Relaxed structures: amorphous SiO2/HfO2 with an oxide layer of 75% Gd and 25% La

Each slab has the added oxide between SiO2 below and HfO2 above. Learned potentials melted, quenched and relaxed it. DFT then relaxed only its middle, for up to 12 steps.

A slab (Gd6Hf24La2O108Si24), relaxed in r2SCAN:
164
Lattice="10.5 0 0 0 10.5 0 0 0 29" pbc="T T F"
O 4.016 4.548 5.217
O 1.372 5.433 5.336
O 9.2 5.596 5.289
O 5.059 8.904 5.298
O 6.581 5.103 5.423
O 3.246 7.139 5.397
O 7.426 7.683 5.462
O 7.062 10.428 5.535
O 5.934 2.507 5.581
O 8.515 2.015 5.684
O 2.529 9.743 5.675
Si 2.9 5.617 5.804
O 0.161 3.307 5.857
Si 5.436 4.038 5.889
Si 7.759 6.128 5.871
O 0.315 0.647 5.987
Si 0.003 4.905 6.01
Si 3.629 8.592 5.968
Si 6.535 8.962 5.964
Si 7.073 1.446 6.115
Si 9.963 1.967 6.387
Si 1.467 10.311 6.76
O 2.956 5.472 7.43
O 5.168 4.098 7.504
O 7.894 6.068 7.482
O 0.84 8.974 7.479
O 10.377 5.223 7.609
O 3.792 8.636 7.604
O 6.391 8.9 7.603
O 7.075 1.338 7.733
O 2.117 0.875 7.834
O 9.82 1.981 8.007
O 5.305 6.587 7.963
Si 4.356 5.309 8.228
O 4.625 1.343 8.313
Si 5.158 8.145 8.346
Si 9.157 5.873 8.462
Si 3.156 1.284 9.003
Si 6.084 1.293 9.041
O 9.911 7.385 9.043
Si 0.394 8.703 8.986
Si 9.9 1.242 9.449
O 10.31 10.16 9.426
O 4.056 5.329 9.829
O 3.051 2.659 9.886
O 8.762 5.34 9.91
O 5.316 8.042 9.895
O 1.721 8.408 9.881
O 6.318 2.558 10.004
O 2.874 0.191 10.146
O 5.973 10.495 10.059
O 0.401 2.228 10.264
O 8.58 1.176 10.379
Si 5.588 9.218 10.999
Si 2.519 9.36 10.974
Gd 6.815 6.154 11.319
Si 3.53 5.708 11.375
Si 3.287 2.697 11.514
Gd 10.363 6.174 11.492
Si 6.177 2.671 11.648
O 4.05 9.163 11.641
O 2.153 6.48 11.686
Si 0.502 2.65 11.829
O 6.705 8.565 11.878
Si 8.557 0.947 12.019
O 4.676 2.031 11.956
O 6.378 4.184 12.032
O 3.304 4.224 12.053
O 4.675 6.55 12.128
O 0.435 4.19 12.217
O 1.983 2.07 12.302
O 1.679 9.267 12.3
O 7.162 1.635 12.436
O 8.558 6.655 12.429
O 9.879 1.796 12.627
O 8.913 10.024 12.596
Hf 3.591 7.955 13.587
Gd 0.443 10.307 13.824
Gd 7.775 8.276 13.911
O 5.205 8.661 14.233
Gd 1.912 4.53 14.303
O 3.341 6.339 14.653
O 9.909 8.646 14.65
O 2.431 9.32 14.801
O 0.468 5.817 15.008
O 7.08 6.71 15.353
O 1.568 2.929 15.645
O 7.766 9.813 15.643
O 0.136 0.525 15.933
La 5.592 10.115 16.125
Si 2.338 9.172 16.432
O 4.849 1.655 16.525
Hf 9.504 9.461 16.468
O 1.083 8.236 16.847
Hf 0.428 6.25 16.902
La 4.385 6.398 16.874
O 3.761 8.587 16.919
Hf 7.632 6.273 17.131
Hf 1.192 1.879 17.243
O 9.27 5.016 17.207
O 9.218 7.568 17.332
O 2.245 0.016 17.355
O 2.182 5.415 17.531
O 6.188 4.858 17.578
O 6.261 7.928 17.878
O 10.009 2.601 18.109
O 2.871 2.793 18.186
Hf 4.899 1.957 18.411
O 9.519 9.789 18.447
O 6.5 0.523 18.455
O 0.107 6.2 19.077
Hf 9.54 4.426 19.197
O 4.298 5.841 19.225
O 4.137 0.467 19.324
Hf 2.693 4.451 19.299
O 7.921 5.995 19.338
Hf 9.592 7.933 19.383
Hf 5.988 9.312 19.395
O 1.066 0.916 19.478
Hf 2.394 10.007 19.515
Gd 9.366 1.099 19.616
Hf 6.089 5.055 19.57
O 7.913 3.338 19.935
O 4.65 3.453 19.886
O 0.88 3.781 19.973
O 0.909 8.62 19.997
O 4.241 8.613 20.023
O 7.803 8.664 20.056
O 2.618 4.716 21.588
O 6.12 4.718 21.587
O 9.618 4.716 21.586
O 2.617 9.969 21.599
O 6.119 9.967 21.597
O 9.616 9.968 21.602
O 2.618 2.188 21.787
O 6.115 2.189 21.788
O 9.616 2.189 21.788
O 2.618 7.442 21.792
O 6.116 7.441 21.791
O 9.618 7.441 21.792
Hf 0.868 3.303 22.069
Hf 4.367 3.302 22.071
Hf 7.866 3.303 22.069
Hf 0.868 8.556 22.084
Hf 4.368 8.554 22.082
Hf 7.867 8.555 22.083
Hf 2.617 0.719 23.181
Hf 6.117 0.717 23.181
Hf 9.616 0.721 23.183
Hf 2.617 5.964 23.174
Hf 6.116 5.964 23.174
Hf 9.617 5.963 23.174
O 0.867 4.668 23.544
O 4.368 4.668 23.544
O 7.87 4.669 23.544
O 0.867 1.864 23.598
O 4.365 1.862 23.602
O 7.865 1.864 23.6
O 0.867 7.108 23.603
O 4.366 7.108 23.604
O 7.865 7.109 23.602
O 0.868 9.922 23.559
O 4.371 9.92 23.556
O 7.865 9.922 23.558

A slab (Gd6Hf24La2O108Si24), relaxed in r2SCAN:
164
Lattice="10.5 0 0 0 10.5 0 0 0 28" pbc="T T F"
O 6.726 3.791 5.016
O 4.233 2.712 5.086
O 1.91 1.123 5.475
O 9.252 4.657 5.512
Si 5.255 3.833 5.701
O 4.84 5.424 5.68
O 0.233 6.815 5.829
O 0.331 9.541 5.851
Si 3.357 1.663 6.002
Si 7.985 3.82 6.044
O 4.16 0.255 6.23
O 8.543 8.26 6.304
O 8.288 2.269 6.362
Si 10.364 5.351 6.467
Si 10.164 8.204 6.464
Si 1.011 0.326 6.577
O 1.026 4.237 6.61
O 6.202 9.382 6.704
O 4.175 7.852 6.836
Si 4.406 6.244 7.045
Si 4.647 9.438 7.083
O 10.489 1.35 7.282
O 2.946 2.609 7.283
O 5.408 3.419 7.298
O 7.623 4.59 7.434
O 3.037 5.492 7.436
Si 7.622 9.087 7.357
Si 8.918 1.454 7.6
Si 2.288 4.052 7.611
O 8.337 10.475 7.694
O 1.908 10.267 7.801
O 9.9 5.67 8
O 10.433 8.205 8.078
Si 6.268 4.406 8.287
O 5.475 5.844 8.254
O 4.267 9.809 8.624
O 7.386 8.302 8.743
O 8.599 2.178 8.998
Si 10.288 6.881 9.005
O 1.685 3.979 9.122
Si 2.795 10.228 9.131
O 6.481 3.737 9.692
O 1.199 6.517 9.798
O 2.724 1.141 9.938
Si 7.494 2.521 10.18
O 9.225 7.107 10.214
Si 8.065 8.307 10.241
O 2.379 9.114 10.27
Si 1.586 4.979 10.379
O 6.569 1.283 10.621
O 8.979 9.597 10.636
O 3.026 4.873 11.143
O 0.436 0.78 11.208
Si 1.979 1.202 11.395
O 8.239 3.189 11.411
O 7.048 7.928 11.408
O 0.4 4.907 11.483
O 4.763 9.084 11.522
Si 3.165 9.108 11.723
Si 9.81 10.298 11.86
O 2.065 2.632 12.084
O 2.882 0.145 12.315
Gd 0.597 7.229 12.303
Gd 5.603 1.112 12.485
Si 3.122 3.854 12.463
Si 5.88 8.3 12.5
O 2.663 7.911 12.633
Gd 9.191 4.413 12.741
O 8.76 0.594 12.757
O 4.529 3.147 12.832
O 0.088 9.289 12.847
O 5.33 7.067 13.334
O 9.321 6.561 13.423
O 6.275 9.597 13.422
O 2.386 4.682 13.637
O 7.105 1.947 14.031
O 9.732 2.72 13.974
Si 8.668 1.495 14.104
Gd 3.463 6.643 14.572
O 0.979 7.148 14.643
Si 9.905 6.688 14.982
La 1.133 3.396 15.342
O 4.646 1.13 15.428
La 5.677 3.27 15.429
O 9.093 0.714 15.461
O 1.727 1.138 15.525
O 9.675 5.147 15.518
Gd 0.509 9.703 15.478
Gd 5.851 9.764 15.636
O 4.018 4.795 15.738
O 9.288 8.006 15.717
O 4.183 8.321 15.761
Hf 3.166 1.029 16.975
O 2.149 9.638 17.129
O 7.627 2.97 17.159
O 2.37 3.067 17.261
O 7.428 9.873 17.279
O 10.195 2.927 17.4
O 7.693 6.408 17.437
O 2.433 6.45 17.386
O 4.883 2.975 17.546
O 10.067 9.936 17.511
Hf 8.869 1.216 17.636
O 4.683 10.059 17.614
O 4.932 6.462 17.663
O 10.16 6.46 17.694
Hf 8.914 4.734 17.759
Hf 3.691 4.756 17.803
Hf 3.65 8.145 17.779
Hf 8.832 8.131 17.819
O 2.155 1.113 18.83
Hf 1.064 2.906 18.977
Hf 6.255 2.883 19.026
Hf 1.11 6.44 19.028
Hf 6.351 6.424 19.038
Hf 1.016 9.901 18.995
Hf 6.171 10.02 19.043
O 7.489 1.199 19.06
O 7.456 4.621 19.169
O 2.171 4.661 19.207
O 2.173 8.214 19.244
O 7.397 8.218 19.226
O 10.158 1.218 19.381
O 10.154 4.597 19.419
O 4.941 4.672 19.484
O 4.905 8.25 19.462
O 10.138 8.253 19.461
O 5.051 1.223 19.565
O 0.85 2.948 21.121
O 6.1 2.95 21.12
O 0.848 6.438 21.122
O 6.099 6.44 21.122
O 0.846 9.939 21.118
O 6.096 9.944 21.117
O 3.572 2.941 21.321
O 8.821 2.942 21.315
O 3.57 6.438 21.322
O 8.82 6.441 21.318
O 3.568 9.936 21.315
O 8.819 9.942 21.309
Hf 4.682 1.188 21.602
Hf 9.934 1.192 21.601
Hf 4.687 4.69 21.609
Hf 9.937 4.691 21.605
Hf 4.682 8.188 21.605
Hf 9.933 8.191 21.602
Hf 2.098 2.938 22.708
Hf 7.348 2.94 22.705
Hf 2.096 6.436 22.71
Hf 7.348 6.441 22.707
Hf 2.095 9.934 22.706
Hf 7.347 9.94 22.701
O 0.8 1.192 23.075
O 3.24 1.183 23.128
O 6.051 1.194 23.074
O 8.492 1.188 23.126
O 0.803 4.691 23.083
O 3.246 4.686 23.134
O 6.054 4.694 23.084
O 8.496 4.689 23.128
O 0.799 8.188 23.077
O 3.241 8.188 23.133
O 6.052 8.195 23.076
O 8.492 8.194 23.127

A slab (Gd6Hf24La2O108Si24), relaxed in r2SCAN:
164
Lattice="10.5 0 0 0 10.5 0 0 0 30" pbc="T T F"
O 2.177 1.953 5.266
O 4.917 3.121 5.528
O 10.025 1.533 5.684
O 7.594 2.522 5.78
O 1.139 9.95 5.786
O 7.888 10.375 5.913
Si 1.027 1.058 6.044
Si 3.613 2.255 6.039
O 4.228 0.771 6.213
Si 8.544 1.323 6.329
O 7.317 7.693 6.31
Si 6.32 3.353 6.365
O 6.665 4.953 6.372
O 0.892 7.412 6.524
O 9.104 5.886 6.645
O 3.289 8.769 6.664
Si 1.653 8.799 6.833
O 0.946 4.78 6.867
Si 7.343 9.203 6.913
Si 7.544 6.204 6.952
Si 0.102 6.146 7.174
Si 4.272 9.977 7.182
O 3.107 3.1 7.339
O 5.803 9.532 7.305
O 1.308 1.248 7.649
O 6.145 2.661 7.843
Si 2.081 4.221 7.874
O 8.712 1.345 7.973
O 3.034 5.487 8.23
O 8.376 9.32 8.193
O 1.35 9.315 8.374
O 7.179 6.339 8.531
O 3.615 0.023 8.567
Si 2.012 0.276 8.761
O 10.498 6.438 8.754
Si 8.544 0.18 9.097
O 5.242 4.688 9.128
O 1.304 3.685 9.19
Si 6.081 3.316 9.353
Si 3.93 5.448 9.563
O 7.494 4.022 9.825
O 7.195 0.305 9.984
Si 7.503 5.665 9.982
O 9.747 0.232 10.217
O 4.131 6.89 10.205
O 1.899 0.768 10.252
Si 10.389 6.518 10.345
O 5.437 2.466 10.54
O 8.915 6.026 10.636
Si 1.645 4.146 10.698
O 3.248 4.46 10.713
O 6.544 6.374 11.04
O 0.239 7.958 11.001
Gd 5.342 0.202 11.124
O 0.911 5.5 11.089
Si 5.157 7.041 11.517
Si 1.888 1.403 11.733
O 1.361 2.934 11.68
Si 9.635 0.378 11.834
O 5.146 8.603 11.83
O 8.698 1.646 12.245
O 3.352 1.325 12.339
O 0.61 0.717 12.504
Si 10.466 8.26 12.588
O 9.321 9.47 12.597
Si 7.304 2.249 12.735
O 4.695 5.984 12.679
Gd 4.371 3.407 12.784
O 6.132 1.221 12.908
O 6.985 3.771 12.955
O 9.933 6.86 13.178
O 1.22 8.727 13.473
O 2.578 4.427 13.697
La 2.783 6.803 13.974
O 10.045 4.217 14.062
Si 9.88 5.79 14.424
O 5.015 3.4 14.829
Gd 6.4 5.167 14.903
Gd 0.465 0.012 15.049
Hf 1.283 3.868 15.059
O 8.505 6.173 15.169
O 0.806 5.981 15.279
O 4.596 6.492 15.305
O 8.963 0.406 15.464
O 1.487 1.911 15.464
O 6.206 9.078 15.939
O 2.871 8.283 16.27
La 8.276 8.449 16.322
O 0.256 8.677 16.418
O 7.046 3.8 16.602
O 2.756 3.93 16.705
Hf 4.922 7.879 16.667
Gd 5.046 2.45 16.782
O 0.012 3.633 16.87
O 6.542 6.585 17.007
Gd 8.606 2.038 17.055
Si 1.564 8.206 17.218
O 6.69 1.07 17.545
O 0.066 0.904 17.565
O 3.267 1.199 17.626
Hf 1.561 2.283 17.66
O 1.471 6.726 18.064
Hf 6.951 5.056 18.231
O 8.835 6.556 18.232
Hf 3.246 5.056 18.339
O 4.318 6.811 18.328
O 5.024 4.166 18.354
Hf 10.246 5.002 18.381
O 1.709 9.213 18.541
O 4.991 9.342 18.637
O 8.531 9.348 18.645
O 8.622 3.994 18.75
O 1.536 3.992 18.933
Hf 3.404 0.071 19.342
Hf 6.754 0.072 19.269
Hf 10.213 10.495 19.353
O 8.592 1.274 19.495
O 1.539 1.274 19.581
O 5.046 1.252 19.678
Hf 8.547 7.558 19.965
O 6.748 5.962 20.093
Hf 1.581 7.51 20.09
Hf 5.002 7.614 20.052
O 3.112 5.88 20.23
O 10.394 5.922 20.212
O 6.783 8.566 20.253
O 10.342 8.56 20.255
O 3.265 8.597 20.444
O 3.315 3.218 21.095
O 6.79 3.233 21.072
O 10.286 3.197 21.122
O 10.271 0.649 21.318
O 3.251 0.686 21.331
O 6.861 0.68 21.316
Hf 5.054 2.237 21.519
Hf 8.533 2.224 21.481
Hf 1.553 2.254 21.509
O 1.523 6.675 21.91
O 5.025 6.675 21.904
O 8.538 6.671 21.909
Hf 3.295 5.141 22.107
Hf 6.8 5.139 22.106
Hf 10.295 5.138 22.108
O 8.544 4.148 22.614
O 1.544 4.152 22.605
O 5.045 4.155 22.604
O 1.528 9.246 22.586
O 5.034 9.247 22.575
O 8.528 9.242 22.589
Hf 3.275 10.347 23.123
Hf 6.777 10.346 23.135
Hf 10.274 10.344 23.134
O 1.534 1.182 23.289
O 5.032 1.182 23.291
O 8.535 1.178 23.307
Hf 1.531 7.578 23.715
Hf 5.032 7.583 23.71
Hf 8.534 7.574 23.717
O 3.284 6.327 23.847
O 6.785 6.329 23.844
O 10.285 6.324 23.853
O 3.287 8.769 24.427
O 6.774 8.767 24.435
O 10.28 8.764 24.435

A slab (Gd6Hf24La2O108Si24), relaxed in r2SCAN:
164
Lattice="10.5 0 0 0 10.5 0 0 0 29" pbc="T T F"
O 7.251 0.693 5.201
O 0.292 7.362 5.232
O 4.544 0.043 5.285
O 9.718 9.804 5.317
O 3.735 7.748 5.426
O 1.915 9.595 5.357
O 0.119 4.393 5.65
O 5.562 2.706 5.675
Si 5.759 1.071 5.838
Si 0.486 8.895 5.801
Si 3.477 9.357 5.807
Si 8.717 0.44 5.933
O 9.642 1.796 5.931
O 4.323 5.068 5.931
Si 0.344 5.976 6.128
Si 3.5 6.407 6.388
Si 5.507 4.121 6.547
Si 10.071 3.192 6.644
O 1.92 6.02 6.606
O 6.832 5.11 6.678
O 9.479 6.137 7.058
O 5.866 0.78 7.434
O 8.721 3.647 7.409
O 0.529 8.757 7.436
O 3.595 9.379 7.436
O 8.28 10.356 7.405
Si 8.234 5.179 7.546
O 4.152 6.838 7.815
O 6.113 8.684 7.821
O 0.654 3.058 7.86
O 5.189 3.599 8.055
Si 6.819 10.139 8.088
Si 4.563 8.34 8.239
O 0.574 0.648 8.432
Si 0.458 9.596 8.808
Si 0.446 2.078 9.137
O 7.93 5.663 9.059
O 7.114 0.058 9.616
O 9.391 1.929 9.637
Si 5.538 3.467 9.62
O 9.491 9.692 9.666
O 4.534 8.357 9.891
O 1.468 8.984 9.92
Si 8.668 0.577 10.107
O 6.871 2.727 10.056
O 5.606 5.029 10.205
O 1.485 2.367 10.27
O 4.404 2.652 10.445
Si 7.056 5.719 10.408
O 6.796 7.293 10.829
Si 5.363 8.05 11.285
Gd 6.021 1.269 11.482
Si 1.309 9.019 11.562
O 8.232 0.723 11.662
O 7.865 5.04 11.651
La 2.66 3.424 11.761
O 1.021 7.418 12.023
O 5.839 9.421 11.986
O 0.064 9.806 12.127
O 2.711 9.789 12.099
O 0.563 4.153 12.334
O 4.711 6.976 12.371
La 8.396 8.98 12.354
O 4.349 1.369 13.058
Si 7.481 4.437 13.098
O 6.863 2.926 13.238
Si 3.088 0.351 13.266
O 1.861 1.471 13.467
O 4.138 4.479 13.497
Si 0.597 7.272 13.617
Si 4.868 5.933 13.668
Si 0.042 4.404 13.781
O 6.474 5.482 13.835
O 9.542 7.702 13.92
O 8.894 4.264 13.951
O 1.759 8.135 14.265
O 0.59 5.802 14.373
O 8.805 10.35 14.361
O 3.329 10.104 14.695
Gd 8.684 1.876 14.833
O 6.968 8.395 14.76
Gd 5.037 2.749 14.907
O 0.494 3.23 14.862
Si 1.547 1.981 15.019
O 4.367 6.639 15.03
Gd 5.019 8.736 15.499
O 6.718 1.498 15.601
Hf 8.682 8.827 15.597
O 0.564 0.847 15.679
O 3.028 2.133 15.661
Hf 1.628 9.352 15.782
O 0.047 8.347 16.255
O 2.737 8.249 16.948
O 8.806 2.197 17.204
O 8.39 7.592 17.308
O 8.6 10.17 17.293
O 5.072 2.311 17.375
O 5.462 4.931 17.405
O 1.715 5.083 17.415
Gd 3.606 6.217 17.373
Gd 10.388 6.294 17.369
O 5.495 7.618 17.386
O 5.162 10.252 17.389
O 8.544 5.002 17.451
Hf 6.879 1.112 17.628
O 1.627 2.315 17.676
O 1.699 10.359 17.681
Hf 10.47 1.143 17.902
Hf 3.396 1.234 17.873
Hf 6.962 6.271 17.943
O 0.123 7.874 18.937
O 6.975 2.54 19.042
Hf 5.192 3.689 19.009
Hf 8.712 3.69 18.983
Hf 1.675 3.843 19.01
Hf 1.937 8.831 19.046
Hf 5.265 8.898 19.017
Hf 8.732 8.899 18.991
O 3.562 7.73 19.246
O 3.478 2.534 19.325
O 10.351 2.561 19.288
O 6.975 10.306 19.346
O 3.517 5.006 19.399
O 10.434 5.062 19.418
O 7.01 7.741 19.399
O 3.529 10.318 19.44
O 10.269 10.359 19.446
O 6.952 5.024 19.523
O 1.721 3.903 21.11
O 5.221 3.901 21.108
O 8.718 3.904 21.111
O 1.723 9.154 21.108
O 5.22 9.15 21.109
O 8.718 9.153 21.106
O 1.721 1.18 21.303
O 5.22 1.177 21.304
O 8.72 1.179 21.302
O 1.72 6.429 21.302
O 5.22 6.426 21.303
O 8.72 6.428 21.303
Hf 3.47 0.063 21.594
Hf 6.97 0.063 21.594
Hf 10.47 0.066 21.59
Hf 3.469 5.312 21.592
Hf 6.969 5.312 21.594
Hf 10.469 5.314 21.594
Hf 1.722 2.649 22.694
Hf 5.221 2.648 22.692
Hf 8.72 2.648 22.694
Hf 1.721 7.899 22.69
Hf 5.22 7.896 22.692
Hf 8.72 7.899 22.69
O 3.47 1.499 23.121
O 6.971 1.499 23.12
O 10.47 1.5 23.118
O 3.471 3.94 23.065
O 6.968 3.939 23.066
O 10.47 3.942 23.067
O 3.469 6.748 23.117
O 6.97 6.749 23.119
O 10.47 6.752 23.118
O 3.469 9.189 23.066
O 6.971 9.19 23.065
O 10.469 9.192 23.06

A slab (Gd6Hf24La2O108Si24), relaxed in r2SCAN:
164
Lattice="10.5 0 0 0 10.5 0 0 0 29" pbc="T T F"
O 6.674 5.241 5.053
O 9.338 4.465 5.194
O 5.724 2.921 5.297
O 8.583 6.984 5.282
O 5.652 0.36 5.426
O 3.814 4.537 5.508
O 0.122 8.522 5.525
O 7.84 9.416 5.521
O 0.932 2.723 5.569
Si 8.158 5.497 5.683
O 5.369 8.294 5.673
O 1.144 0.239 5.768
Si 5.435 4.437 5.752
O 3.397 1.702 5.86
O 3.029 6.829 5.889
Si 9.041 8.372 5.939
Si 5.002 1.686 6.043
Si 0.051 3.935 6.147
Si 6.322 9.556 6.087
Si 1.845 1.586 6.27
O 1.177 5.092 6.37
O 2.973 9.179 6.414
Si 1.333 9.261 6.371
Si 2.759 5.348 6.471
Si 4.019 7.942 6.505
O 5.596 4.886 7.314
O 8.157 5.403 7.31
O 9.838 3.473 7.542
O 5.412 1.902 7.588
O 8.956 8.503 7.561
O 6.14 9.698 7.705
O 1.737 1.59 7.89
O 4.577 7.365 7.941
O 0.969 8.95 7.928
O 3.217 5.222 8.053
Si 8.679 4.283 8.36
Si 4.744 5.787 8.367
O 9.903 0.354 8.623
Si 9.995 9.21 8.573
O 7.448 3.324 8.819
Si 6.217 2.264 8.958
Si 0.627 1.355 9.1
Si 5.907 9.993 9.297
O 4.344 10.211 9.492
O 6.761 0.87 9.555
O 9.374 5.1 9.551
O 5.212 5.81 9.868
O 10.4 2.531 9.967
O 5.148 2.951 9.972
O 9.971 8.563 10.047
O 1.564 0.676 10.276
O 6.454 8.86 10.368
La 2.839 8.965 10.548
O 7.35 4.842 11.114
Si 8.921 5.173 11.081
Si 5.903 5.499 11.282
Si 9.877 2.467 11.548
Si 4.653 2.813 11.515
Si 10.227 7.919 11.545
O 3.06 2.513 11.552
O 9.285 6.584 11.721
Si 1.986 1.321 11.779
O 8.603 1.62 11.813
O 1.288 7.677 11.784
Si 5.961 8.486 11.917
O 9.686 4.068 11.999
O 4.93 4.425 12.086
O 6.15 6.83 12.136
O 4.392 8.666 12.065
O 5.427 1.816 12.445
O 0.669 2.005 12.421
O 2.351 10.486 12.559
O 9.756 8.832 12.775
O 6.893 9.251 13.007
Gd 7.264 1.398 13.529
O 7.411 3.582 13.715
Gd 1.211 9.259 14.108
Hf 8.37 8.72 14.345
O 9.068 0.139 14.421
Gd 5.667 4.529 14.405
Gd 9.091 4.8 14.395
O 8.006 6.767 14.732
O 0.464 5.519 15.357
O 5.259 6.517 15.45
O 10.098 8.297 15.444
O 5.179 2.668 15.479
O 10.155 3.103 15.496
O 1.111 0.32 15.645
O 2.268 7.972 15.71
Hf 9.821 1.185 15.892
O 7.75 1.592 16.014
O 7.108 8.968 16.037
O 7.289 4.791 16.122
O 2.607 3.1 16.395
Hf 7.014 6.834 16.619
Hf 0.608 7.072 16.63
Si 4.065 2.506 16.695
Hf 3.754 6.942 16.715
Hf 0.92 4.091 16.8
Hf 6.897 2.995 17.165
O 2.321 5.718 17.2
O 4.016 1.044 17.368
O 9.494 0.301 17.697
O 4.976 3.433 17.74
O 10.22 5.554 17.835
Hf 7.546 10.025 17.754
La 2.112 10.138 17.751
O 3.686 8.448 17.918
O 5.529 6.654 18.026
O 8.298 7.95 18
O 10.408 3.001 18.238
O 6.904 1.389 18.429
O 0.662 8.176 18.377
O 7.463 4.269 18.67
O 6.194 9.416 19.036
O 1.312 0.821 19.399
Hf 9.296 4.502 19.363
Gd 4.931 1.098 19.548
Hf 9.605 8.074 19.545
Hf 9.993 1.204 19.576
Gd 5.141 4.706 19.613
Hf 4.727 8.185 19.619
O 8.953 9.905 20.042
O 3.852 6.41 20.14
O 3.689 9.803 20.125
O 8.919 2.764 20.246
O 3.93 2.937 20.16
O 8.914 6.33 20.173
O 4.927 1.101 21.778
O 10.179 1.109 21.783
O 4.921 4.604 21.773
O 10.172 4.618 21.78
O 4.929 8.099 21.781
O 10.18 8.123 21.79
O 2.398 1.107 21.975
O 7.648 1.108 21.979
O 2.392 4.607 21.966
O 7.644 4.613 21.973
O 2.398 8.11 21.978
O 7.65 8.112 21.985
Hf 3.508 2.858 22.255
Hf 8.758 2.862 22.26
Hf 3.512 6.356 22.257
Hf 8.762 6.362 22.269
Hf 3.513 9.858 22.262
Hf 8.766 9.862 22.274
Hf 0.925 1.111 23.368
Hf 6.174 1.105 23.366
Hf 0.924 4.611 23.363
Hf 6.17 4.606 23.361
Hf 0.93 8.112 23.373
Hf 6.175 8.105 23.37
O 4.873 2.857 23.732
O 10.124 2.869 23.734
O 4.877 6.35 23.735
O 10.131 6.366 23.743
O 4.878 9.854 23.739
O 2.068 2.861 23.785
O 7.315 2.858 23.785
O 2.074 6.356 23.784
O 7.32 6.355 23.794
O 2.073 9.862 23.79
O 7.32 9.859 23.796
O 10.13 9.87 23.754

A slab (Gd6Hf24La2O108Si24), relaxed in r2SCAN:
164
Lattice="10.5 0 0 0 10.5 0 0 0 29" pbc="T T F"
O 9.456 5.36 5.186
O 6.75 5.894 5.208
O 4.896 7.964 5.182
O 4.37 0.25 5.483
O 0.571 7.324 5.482
O 1.628 4.806 5.569
O 4.18 5.397 5.64
O 2.514 9.02 5.584
Si 5.356 6.507 5.801
O 6.089 2.103 5.949
O 3.513 2.834 5.927
Si 0.357 5.767 5.921
Si 4.083 9.208 5.906
O 0.042 10.028 5.936
Si 8.049 5.33 6.013
Si 1.043 8.726 6.143
Si 3.06 4.377 6.241
Si 4.574 1.642 6.3
O 7.927 3.803 6.521
O 8.487 1.21 6.718
Si 7.349 2.369 6.93
Si 9.803 0.37 7.14
O 8.207 6.273 7.333
O 5.62 6.753 7.384
O 0.142 5.611 7.542
O 4.476 9.098 7.487
O 1.114 8.47 7.735
O 0.369 1.413 7.845
O 4.504 1.344 7.905
O 2.906 4.525 7.864
Si 4.758 7.742 8.321
O 9.441 9.755 8.269
Si 9.351 6.058 8.447
O 6.78 2.412 8.466
O 3.315 7.041 8.488
Si 0.017 8.71 8.893
Si 5.564 1.555 9.098
Si 3.101 5.542 9.12
O 9.466 7.467 9.177
Si 0.115 1.683 9.506
O 9.129 4.903 9.474
O 6.194 0.168 9.658
O 5.537 8.064 9.693
O 4.372 5.018 10.026
O 9.244 2.535 10.119
O 1.907 5.865 10.146
O 10.383 0.272 10.227
O 1.434 2.334 10.228
O 4.945 2.435 10.297
O 6.881 4.28 10.341
O 0.882 8.415 10.264
Si 8.477 3.958 10.608
Si 5.951 9.356 10.57
Si 5.347 3.947 10.753
Si 1.579 7.2 11.099
O 7.221 9.006 11.498
O 4.777 9.761 11.623
O 2.318 0.22 11.689
O 2.89 8.021 11.678
Si 1.686 1.72 11.76
La 8.898 0.564 11.96
O 8.866 4.718 11.996
Si 3.241 9.505 12.217
O 7.545 2.436 12.324
O 0.845 6.459 12.291
Gd 7.682 6.857 12.348
O 5.364 4.01 12.388
O 0.271 1.803 12.568
O 2.598 2.775 12.585
La 0.532 4.388 13.053
Si 6.357 2.964 13.272
O 9.209 7.379 13.571
O 5.45 1.726 13.792
O 6.125 7.434 13.784
O 3.512 9.67 13.796
Gd 5.9 9.745 13.796
O 8.074 10.173 13.961
O 1.202 8.181 14.537
Gd 3.509 2.662 14.58
O 6.68 3.945 14.592
Si 10.323 7.384 14.734
O 3.469 4.856 14.907
O 0.262 5.817 15.09
O 1.315 3.392 15.198
Gd 5.162 6.148 15.344
Gd 1.979 9.837 15.612
O 0.035 0.457 15.726
Hf 8.633 10.393 15.833
O 9.539 8.111 16.013
O 6.179 10.083 15.983
O 3.734 0.883 16.055
O 8.286 1.825 16.153
Hf 1.911 5.272 16.23
Hf 7.147 3.508 16.554
Gd 0.031 2.492 16.753
O 3.891 8.926 16.777
Si 4.778 10.342 16.778
O 6.212 5.298 17.021
O 3.686 6.11 17.164
O 5.661 2.564 17.349
O 8.843 3.953 17.533
O 1.222 6.794 17.529
O 1.575 4.061 17.683
O 8.727 9.72 17.741
O 1.386 9.225 17.767
Hf 10.094 7.987 17.989
O 1.472 1.568 18.255
Hf 2.946 7.704 18.283
O 5.115 0.21 18.365
Hf 5.049 5.518 18.819
O 5.269 7.578 18.761
O 9.232 6.499 19.014
O 3.905 3.887 19.13
Hf 5.251 2.284 19.226
Hf 1.9 3.2 19.415
O 6.653 4.286 19.436
Hf 8.796 4.651 19.416
Hf 1.414 10.404 19.445
Hf 8.543 10.439 19.581
O 10.277 9.1 19.703
O 3.151 9.233 19.68
O 0.018 3.83 19.818
Hf 5.252 9.24 19.799
O 6.989 1.42 19.936
O 3.358 6.496 19.872
O 10.246 1.118 20.005
O 3.345 1.612 20.001
O 7.161 9.1 20.042
O 1.636 0.079 21.572
O 5.146 0.079 21.573
O 8.637 0.077 21.576
O 1.636 5.329 21.572
O 5.143 5.33 21.574
O 8.637 5.326 21.576
O 1.635 2.603 21.765
O 5.138 2.604 21.767
O 8.635 2.602 21.773
O 1.638 7.854 21.764
O 5.14 7.854 21.768
O 8.638 7.853 21.77
Hf 3.388 1.49 22.056
Hf 6.887 1.487 22.061
Hf 10.385 1.487 22.059
Hf 3.388 6.74 22.056
Hf 6.889 6.737 22.06
Hf 10.387 6.738 22.058
Hf 1.637 4.074 23.154
Hf 5.138 4.073 23.156
Hf 8.637 4.073 23.159
Hf 1.639 9.324 23.155
Hf 5.141 9.324 23.157
Hf 8.64 9.323 23.159
O 3.389 0.116 23.525
O 6.888 0.114 23.535
O 10.388 0.116 23.531
O 3.386 5.366 23.526
O 6.887 5.364 23.533
O 10.386 5.366 23.53
O 3.386 2.926 23.58
O 6.885 2.923 23.587
O 10.388 2.925 23.584
O 3.389 8.176 23.581
O 6.889 8.172 23.586
O 10.391 8.175 23.582
